Relaxed point defects in InGa7Sb8 (F-43m)

Each is one defect in a periodic cell, named by the atoms that it adds and removes. Nearby atoms may have rearranged, and its site needn't be the most stable one. Unless it was free, the lattice is the bulk crystal's, which may come from another functional.

In in place of one Sb atom (Ga28In5Sb31, charge -1, atomic moments summing to 0.6 μB), loosely relaxed in r2SCAN+rVV10:
64
Lattice="0 12.3171 0 -12.3171 0 0 0 0 12.3171" pbc="T T T"
Ga -9.227 3.093 0.011
In -6.156 6.161 0.029
Ga -3.081 9.237 0.006
Ga -6.159 12.309 0
Sb -7.681 1.543 1.539
Sb -10.778 4.64 1.537
Sb -1.556 7.686 1.546
Sb -4.633 10.761 1.546
Sb -1.593 1.582 1.581
Sb -4.575 4.526 1.592
Sb -7.792 7.741 1.594
Sb -10.733 10.723 1.58
Ga -9.246 0.017 3.071
Ga -12.3 3.072 3.07
Ga -6.18 3.114 3.143
Ga -9.206 6.137 3.144
Ga -3.102 6.14 3.081
Ga -6.178 9.215 3.082
Ga -0.03 9.261 3.071
Ga -3.061 12.29 3.071
Sb -4.527 1.583 4.526
Sb -10.736 7.794 4.524
Sb -10.77 1.547 4.634
In -7.702 4.618 4.595
Sb -1.577 4.57 4.565
Sb -4.625 7.692 4.633
Sb -7.748 10.74 4.565
Sb -1.544 10.778 4.626
Ga -12.311 0.007 6.137
In -6.138 0.041 6.144
Ga -9.176 3.137 6.097
Ga -6.181 6.135 6.124
In -12.274 6.178 6.143
Ga -3.075 9.241 6.15
Ga -3.069 3.077 6.152
Ga -9.241 9.249 6.152
Sb -1.529 1.538 7.695
Sb -7.77 1.595 7.736
Sb -10.719 4.544 7.735
Sb -4.625 4.616 7.686
Sb -7.702 7.692 7.685
Sb -1.59 7.742 7.741
Sb -4.574 10.726 7.742
Sb -10.779 10.789 7.696
Ga -9.214 0.003 9.227
Ga -3.075 0.008 9.231
Ga -12.315 3.105 9.225
Ga -6.161 3.068 9.226
Ga -9.249 6.155 9.225
Ga -3.076 6.158 9.236
Ga -12.308 9.242 9.231
Ga -6.161 9.242 9.237
Sb -10.71 1.61 10.706
Sb -7.742 4.575 10.722
Sb -4.575 7.744 10.725
Sb -1.594 10.723 10.725
Sb -4.62 1.535 10.781
Sb -1.544 4.611 10.769
Sb -10.782 7.696 10.781
Sb -7.707 10.775 10.771
In -12.295 0.021 12.298
Ga -3.072 3.092 12.309
Ga -0.011 6.16 12.315
Ga -9.224 9.243 12.31

Sb in place of one In atom (Ga56In7Sb65, charge +2), relaxed in r2SCAN+rVV10:
128
Lattice="-12.3171 0 12.3171 0 12.3171 12.3171 -12.3171 12.3171 0" pbc="T T T"
Sb -1.621 1.626 1.619
Sb -4.553 4.549 1.61
Sb -7.744 7.74 1.6
Sb -10.669 10.674 1.654
Sb -4.566 1.59 4.566
Sb -7.698 4.612 4.628
Sb -1.609 4.551 4.554
Sb -10.718 7.741 4.575
Sb -4.625 7.688 4.625
Sb -7.757 10.706 4.564
Sb -13.86 10.776 4.647
Sb -10.779 13.859 4.655
Ga -6.16 6.153 6.162
Ga -9.243 9.235 6.177
Ga -12.318 12.314 6.186
In -6.156 12.31 6.162
Ga -15.398 15.389 6.171
In -12.311 18.455 6.155
Sb -4.626 4.612 7.7
Sb -13.903 7.748 7.748
Sb -7.695 7.688 7.701
Sb -1.598 7.742 7.745
Sb -10.776 10.772 7.711
Sb -13.859 13.854 7.708
Sb -7.752 1.587 7.753
Sb -10.712 4.549 7.768
Sb -16.88 10.722 7.76
Sb -4.558 10.704 7.762
Sb -7.752 13.898 7.75
Sb -10.728 16.876 7.763
Ga -9.246 6.174 9.248
Ga -12.321 9.239 9.242
Ga -6.174 9.238 9.248
Ga -15.396 12.321 9.245
Ga -9.244 12.32 9.244
Ga -18.469 15.385 9.243
Ga -12.322 15.391 9.247
Ga -15.397 18.465 9.239
Sb -10.701 1.628 10.695
Sb -7.766 4.551 10.714
Sb -16.89 7.75 10.733
Sb -4.571 7.744 10.721
Sb -13.912 10.722 10.724
Sb -1.648 10.683 10.672
Sb -10.733 13.902 10.732
Sb -7.762 16.878 10.728
Sb -13.868 4.653 10.774
Sb -10.784 7.704 10.783
Sb -19.993 10.775 10.78
Sb -7.712 10.774 10.778
Sb -16.932 13.853 10.784
Sb -4.658 13.861 10.776
Sb -13.864 16.926 10.778
Sb -10.783 19.99 10.783
Ga -12.322 6.179 12.322
Ga -15.397 9.242 12.316
Ga -9.243 9.238 12.32
Ga -18.455 12.313 12.323
In -12.317 12.303 12.319
Ga -6.185 12.316 12.319
Ga -15.393 15.39 12.32
Ga -9.247 15.391 12.319
Ga -12.319 18.449 12.32
In -18.479 18.456 12.323
In -6.152 18.454 12.313
Sb -12.312 24.6 12.321
Ga -21.539 15.419 12.378
Ga -15.426 21.529 12.371
Sb -10.775 4.65 13.864
Sb -13.86 7.709 13.857
Sb -7.749 7.747 13.902
Sb -10.724 10.721 13.913
Sb -16.927 10.773 13.862
Sb -4.646 10.776 13.859
Sb -19.986 13.86 13.861
Sb -13.904 13.901 13.904
Sb -7.709 13.856 13.859
Sb -16.878 16.876 13.912
Sb -10.776 16.926 13.864
Sb -13.857 19.988 13.857
Ga -15.392 6.176 15.393
Ga -18.463 9.236 15.392
Ga -12.319 9.241 15.396
Ga -15.394 12.321 15.393
Ga -9.244 12.32 15.396
Ga -21.527 12.384 15.431
Ga -24.577 15.419 15.418
Ga -18.47 15.412 15.415
Ga -12.32 15.39 15.393
Ga -6.171 15.388 15.399
Ga -21.542 18.492 15.413
Ga -15.411 18.475 15.41
Ga -9.238 18.463 15.398
Ga -18.486 21.543 15.407
Ga -12.372 21.526 15.43
Ga -15.417 24.584 15.418
Sb -10.735 7.749 16.886
Sb -7.758 10.723 16.879
Sb -13.864 10.774 16.926
Sb -16.887 13.901 16.884
Sb -10.784 13.852 16.932
Sb -20.018 16.939 16.944
Sb -13.911 16.878 16.878
Sb -16.944 20.011 16.942
Ga -15.392 9.236 18.463
Ga -12.323 12.312 18.455
Ga -21.543 15.41 18.49
Ga -15.417 15.413 18.465
Ga -9.242 15.383 18.469
Ga -18.48 18.477 18.478
In -12.322 18.455 18.483
Ga -21.548 21.543 18.47
Ga -15.41 21.542 18.485
In -18.474 24.614 18.476
Sb -10.78 10.774 19.991
Sb -13.863 13.861 19.983
Sb -16.945 16.94 20.014
Sb -20.017 20.01 20.014
Ga -15.428 12.387 21.528
Ga -18.492 15.411 21.539
Ga -12.384 15.421 21.537
Ga -21.549 18.475 21.548
Ga -15.416 18.493 21.54
Ga -24.585 21.527 21.527
Ga -18.474 21.543 21.547
Ga -21.537 24.584 21.536
Ga -15.419 15.418 24.574
Ga -21.526 21.524 24.585

Sb in place of one Ga atom (Ga55In8Sb65, charge +2), relaxed in r2SCAN+rVV10:
128
Lattice="-12.3171 0 12.3171 0 12.3171 12.3171 -12.3171 12.3171 0" pbc="T T T"
Sb -1.713 1.478 1.467
Sb -4.596 4.564 1.597
Sb -7.751 7.746 1.592
Sb -10.725 10.698 1.602
Sb -12.315 15.378 3.076
Sb -4.592 1.589 4.571
Sb -7.704 4.619 4.623
Sb -10.723 7.742 4.571
Sb -4.622 7.702 4.631
Sb -13.861 10.745 4.624
Sb -7.737 10.709 4.579
Sb -1.696 4.676 4.664
Sb -10.662 13.739 4.749
Ga -6.16 6.152 6.155
Ga -9.238 9.227 6.161
Ga -12.375 12.264 6.213
Ga -15.438 15.34 6.207
Sb -7.747 1.59 7.747
Sb -10.717 4.567 7.747
Sb -4.621 4.625 7.707
Sb -13.902 7.743 7.746
Sb -7.688 7.695 7.695
Sb -1.595 7.75 7.747
Sb -10.761 10.762 7.714
Sb -13.859 13.85 7.729
Sb -16.886 10.717 7.76
Sb -4.56 10.718 7.756
Sb -7.734 13.886 7.758
Sb -10.722 16.878 7.785
Ga -9.235 6.165 9.227
Ga -12.326 9.236 9.239
Ga -6.16 9.238 9.238
Ga -18.469 15.386 9.235
Ga -15.388 18.472 9.242
Ga -15.415 12.309 9.255
Ga -9.238 12.317 9.251
Ga -12.322 15.395 9.265
Sb -10.724 1.598 10.702
Sb -13.86 4.624 10.746
Sb -7.735 4.58 10.71
Sb -16.887 7.752 10.724
Sb -4.562 7.752 10.719
Sb -13.909 10.725 10.725
Sb -1.605 10.716 10.712
Sb -10.724 13.905 10.734
Sb -7.757 16.879 10.726
Sb -10.763 7.704 10.773
Sb -20.019 10.774 10.781
Sb -7.691 10.776 10.778
Sb -4.628 13.842 10.77
Sb -16.94 13.856 10.785
Sb -13.86 16.935 10.787
Sb -10.787 20.011 10.785
Ga -12.376 6.209 12.269
Ga -15.414 9.255 12.309
Ga -9.235 9.25 12.317
Ga -18.472 12.309 12.311
In -12.319 12.313 12.319
Ga -6.164 12.319 12.324
Ga -21.505 15.356 12.27
Ga -15.395 15.392 12.317
Ga -9.241 15.399 12.326
In -18.452 18.467 12.314
Ga -12.316 18.471 12.322
Ga -15.391 21.549 12.323
Sb -10.673 4.737 13.747
Sb -13.858 7.731 13.85
Sb -4.627 10.764 13.848
Sb -7.733 7.755 13.887
Sb -10.718 10.731 13.91
Sb -16.935 10.784 13.863
Sb -19.996 13.858 13.857
Sb -13.905 13.909 13.908
Sb -7.704 13.85 13.854
Sb -16.874 16.88 13.914
Sb -10.778 16.933 13.861
Sb -13.859 20.005 13.856
Ga -15.441 6.21 15.332
Ga -18.47 9.235 15.383
Ga -12.318 9.263 15.394
Ga -21.51 12.275 15.351
Ga -15.391 12.321 15.393
Ga -9.238 12.326 15.403
Ga -18.462 15.397 15.398
Ga -12.314 15.396 15.396
Ga -6.186 15.393 15.401
Ga -21.504 18.528 15.445
Ga -15.396 18.48 15.401
Ga -9.238 18.472 15.395
Ga -12.321 21.531 15.399
Ga -18.472 21.553 15.409
Ga -15.443 24.585 15.457
Sb -10.721 7.78 16.881
Sb -7.753 10.724 16.88
Sb -13.854 10.787 16.936
Sb -16.877 13.909 16.883
Sb -10.776 13.861 16.935
Sb -19.993 16.938 16.937
Sb -13.91 16.879 16.879
Sb -16.938 20.008 16.938
Ga -15.386 9.248 18.468
In -18.455 12.311 18.47
Ga -12.309 12.323 18.471
Ga -15.393 15.4 18.476
Ga -9.235 15.393 18.473
Ga -21.506 15.452 18.526
In -24.567 18.51 18.512
Ga -18.468 18.485 18.489
In -12.318 18.465 18.471
Ga -15.412 21.538 18.49
Ga -21.543 21.567 18.494
In -18.484 24.612 18.491
Sb -10.78 10.783 20.013
Sb -13.853 13.856 20.005
Sb -16.934 16.93 20.011
Sb -20.014 20.012 20.02
Ga -15.389 12.328 21.544
Ga -12.318 15.401 21.533
Ga -15.412 18.488 21.541
Ga -21.544 24.625 21.547
Ga -18.473 15.411 21.555
Ga -21.548 18.494 21.569
Ga -24.622 21.555 21.551
Ga -18.485 21.555 21.56
Ga -15.446 15.463 24.585
In -18.485 18.483 24.621
Ga -21.549 21.546 24.625
In -24.574 24.587 24.589

Ga in place of one Sb atom (Ga57In8Sb63, charge -2), relaxed in r2SCAN+rVV10:
128
Lattice="-12.3171 0 12.3171 0 12.3171 12.3171 -12.3171 12.3171 0" pbc="T T T"
Sb -1.587 1.593 1.591
Sb -4.56 4.567 1.592
Sb -7.742 7.751 1.584
Sb -10.718 10.727 1.6
Ga -9.237 6.162 3.076
Sb -4.567 1.588 4.569
Sb -7.692 4.624 4.619
Sb -1.566 4.566 4.561
Sb -4.609 7.707 4.611
Sb -10.728 7.75 4.57
Sb -7.75 10.746 4.559
Sb -13.858 10.775 4.623
Sb -10.748 13.883 4.65
Ga -12.301 12.331 6.13
Ga -3.065 3.086 6.151
Ga -6.147 6.169 6.156
Ga -9.232 9.254 6.154
Sb -7.745 1.589 7.746
Sb -4.61 4.621 7.696
Sb -13.912 7.747 7.747
Sb -7.693 7.705 7.694
Sb -1.587 7.75 7.745
Sb -4.568 10.733 7.748
Sb -10.773 10.79 7.697
Sb -13.842 13.858 7.691
Sb -7.785 13.937 7.708
Sb -10.696 16.852 7.73
Sb -10.721 4.567 7.755
Sb -16.879 10.712 7.752
Ga -6.156 3.087 9.242
Ga -9.23 6.167 9.245
Ga -3.075 6.166 9.242
Ga -12.306 9.235 9.231
Ga -6.156 9.247 9.243
Ga -15.395 12.329 9.228
Ga -9.207 12.335 9.221
Ga -12.306 15.421 9.224
Sb -10.724 1.596 10.73
Sb -7.749 4.566 10.739
Sb -4.575 7.746 10.732
Sb -16.882 7.751 10.714
Sb -13.906 10.726 10.72
Sb -1.595 10.727 10.722
Sb -10.721 13.911 10.714
Sb -7.749 16.886 10.7
Sb -13.857 4.628 10.778
Sb -10.775 7.699 10.789
Sb -20.011 10.777 10.777
Sb -7.703 10.779 10.776
Sb -16.932 13.856 10.781
Sb -4.629 13.867 10.766
Sb -13.853 16.935 10.774
Sb -10.777 20.012 10.775
Ga -12.295 6.13 12.333
Ga -15.398 9.236 12.322
Ga -9.207 9.224 12.33
Ga -3.081 9.24 12.321
Ga -18.498 12.335 12.325
In -12.301 12.315 12.316
Ga -6.149 12.315 12.31
Ga -21.559 15.392 12.349
Ga -15.4 15.416 12.32
Ga -9.229 15.406 12.306
Ga -12.322 18.485 12.316
In -12.314 24.629 12.317
In -18.467 18.471 12.352
Sb -7.696 13.855 13.847
Sb -10.776 16.938 13.85
Sb -10.738 4.65 13.892
Sb -13.839 7.699 13.85
Sb -7.778 7.715 13.935
Sb -10.718 10.713 13.912
Sb -16.931 10.792 13.851
Sb -4.626 10.771 13.861
Sb -19.979 13.885 13.882
Sb -13.907 13.905 13.901
Sb -16.897 16.845 13.932
Sb -13.864 20.011 13.86
Ga -15.378 6.163 15.396
Ga -12.304 9.226 15.422
Ga -18.473 9.254 15.393
Ga -15.407 12.336 15.418
Ga -9.229 12.315 15.397
Ga -3.077 12.311 15.389
Ga -21.56 12.358 15.388
Ga -24.597 15.388 15.384
Ga -12.321 15.405 15.394
Ga -6.16 15.396 15.393
Ga -15.43 18.481 15.389
Ga -18.473 21.519 15.389
Ga -12.325 21.558 15.392
Ga -18.606 15.539 15.519
Ga -21.413 18.344 15.539
Sb -16.919 13.941 16.839
Sb -10.698 7.717 16.853
Sb -7.753 10.703 16.881
Sb -13.856 10.782 16.929
Sb -10.779 13.856 16.928
Ga -20.015 16.922 16.933
Sb -13.927 16.882 16.879
Sb -16.965 19.982 16.961
Ga -21.427 15.538 18.344
Ga -18.62 18.344 18.33
Ga -15.41 21.537 18.449
Ga -15.389 9.249 18.476
In -18.464 12.347 18.474
Ga -12.32 12.32 18.479
Ga -15.437 15.396 18.473
Ga -9.238 15.397 18.471
In -24.6 18.479 18.485
In -12.324 18.464 18.472
Ga -21.564 21.523 18.48
In -18.477 24.616 18.471
Sb -10.773 10.776 20.008
Sb -13.865 13.869 20.002
Sb -16.972 16.972 19.976
Sb -19.99 19.983 19.984
Ga -18.475 15.393 21.509
Ga -21.564 18.489 21.525
Ga -15.41 18.45 21.537
Ga -18.503 21.541 21.539
Ga -12.313 9.243 21.553
Ga -15.395 12.331 21.554
Ga -9.243 12.315 21.557
Ga -12.327 15.394 21.558
Ga -15.393 15.392 24.624
In -18.473 18.467 24.621
Ga -21.559 21.56 24.628

In in place of one Sb atom (Ga56In9Sb63, charge -2), relaxed in r2SCAN+rVV10:
128
Lattice="-12.3171 0 12.3171 0 12.3171 12.3171 -12.3171 12.3171 0" pbc="T T T"
In -12.313 12.312 0
Sb -1.587 1.593 1.592
Sb -4.562 4.569 1.593
Sb -7.741 7.748 1.585
Sb -10.72 10.726 1.601
Ga -9.237 6.161 3.076
Sb -4.569 1.589 4.571
Sb -7.695 4.625 4.623
Sb -1.573 4.571 4.562
Sb -10.728 7.75 4.571
Sb -4.613 7.707 4.613
Sb -7.747 10.742 4.56
Sb -13.859 10.773 4.622
Sb -10.774 13.856 4.649
Ga -12.317 12.317 6.134
Ga -3.066 3.087 6.155
Ga -6.149 6.17 6.16
Ga -9.235 9.255 6.156
Sb -7.744 1.587 7.747
Sb -4.611 4.621 7.699
Sb -13.912 7.747 7.749
Sb -7.697 7.706 7.696
Sb -1.587 7.746 7.741
Sb -4.573 10.733 7.747
Sb -10.776 10.789 7.699
Sb -13.847 13.855 7.694
Sb -7.786 13.915 7.736
Sb -10.724 4.567 7.755
Sb -16.879 10.713 7.756
Sb -10.722 16.85 7.761
Ga -9.234 6.168 9.247
Ga -12.308 9.236 9.231
Ga -6.158 9.246 9.245
Ga -15.397 12.328 9.23
Ga -9.209 12.319 9.236
Ga -18.472 15.401 9.244
Ga -12.323 15.414 9.24
Ga -15.392 18.484 9.244
Sb -10.724 1.598 10.73
Sb -7.749 4.568 10.737
Sb -4.578 7.742 10.735
Sb -16.882 7.752 10.715
Sb -13.907 10.727 10.721
Sb -1.596 10.726 10.723
Sb -10.726 13.905 10.716
Sb -7.751 16.884 10.708
Sb -13.859 4.627 10.782
Sb -10.782 7.699 10.788
Sb -20.017 10.779 10.784
Sb -7.703 10.775 10.779
Sb -16.933 13.852 10.782
Sb -4.632 13.866 10.769
Sb -13.85 16.942 10.775
Sb -10.776 20.012 10.777
Ga -12.307 6.132 12.324
Ga -15.398 9.236 12.321
Ga -9.217 9.236 12.317
Ga -3.084 9.239 12.323
Ga -18.496 12.323 12.317
In -12.304 12.313 12.317
Ga -6.154 12.314 12.312
Ga -21.556 15.396 12.348
Ga -15.382 15.41 12.303
Ga -9.235 15.4 12.308
Ga -12.32 18.486 12.318
Ga -9.242 21.558 12.314
In -18.472 18.467 12.359
Sb -13.842 7.702 13.849
Sb -16.929 10.79 13.85
Sb -10.763 4.648 13.87
Sb -7.784 7.741 13.911
Sb -10.723 10.714 13.911
Sb -4.628 10.773 13.864
Sb -19.981 13.861 13.861
Sb -13.906 13.901 13.9
Sb -7.699 13.853 13.851
Sb -16.867 16.842 13.903
Sb -10.777 16.937 13.851
Sb -13.863 20.01 13.862
Ga -15.382 6.169 15.394
Ga -12.324 9.244 15.419
Ga -18.471 9.254 15.391
Ga -15.395 12.322 15.415
Ga -9.236 12.316 15.398
Ga -21.557 12.352 15.391
Ga -24.603 15.392 15.39
Ga -12.324 15.403 15.391
Ga -6.162 15.397 15.394
Ga -18.531 15.465 15.443
Ga -15.428 18.479 15.393
Ga -18.477 21.52 15.393
Ga -12.326 21.557 15.394
Ga -15.394 24.629 15.393
Ga -21.498 18.424 15.464
Sb -16.894 13.916 16.841
Sb -10.728 7.749 16.853
Sb -7.753 10.709 16.882
Sb -13.861 10.786 16.935
Sb -10.784 13.858 16.93
In -20.014 16.929 16.935
Sb -13.923 16.882 16.88
Sb -16.939 20.008 16.965
Ga -21.506 15.462 18.417
Ga -18.541 18.428 18.417
Ga -15.391 9.25 18.477
Ga -12.323 12.321 18.481
In -18.47 12.351 18.474
Ga -15.435 15.398 18.473
Ga -9.239 15.395 18.472
In -24.596 18.474 18.482
In -12.325 18.467 18.474
Ga -21.562 21.527 18.48
Ga -15.398 21.551 18.454
In -18.474 24.615 18.473
Sb -10.775 10.776 20.009
Sb -13.866 13.87 20.005
Sb -16.949 16.972 20.002
Sb -19.99 20.012 20.015
Ga -18.477 15.397 21.516
Ga -21.56 18.486 21.531
Ga -12.314 9.24 21.553
Ga -15.399 12.331 21.553
Ga -9.243 12.315 21.559
Ga -12.329 15.398 21.561
Ga -15.398 18.451 21.55
Ga -18.502 21.559 21.558
Ga -15.395 15.392 24.625
In -18.471 18.469 24.62
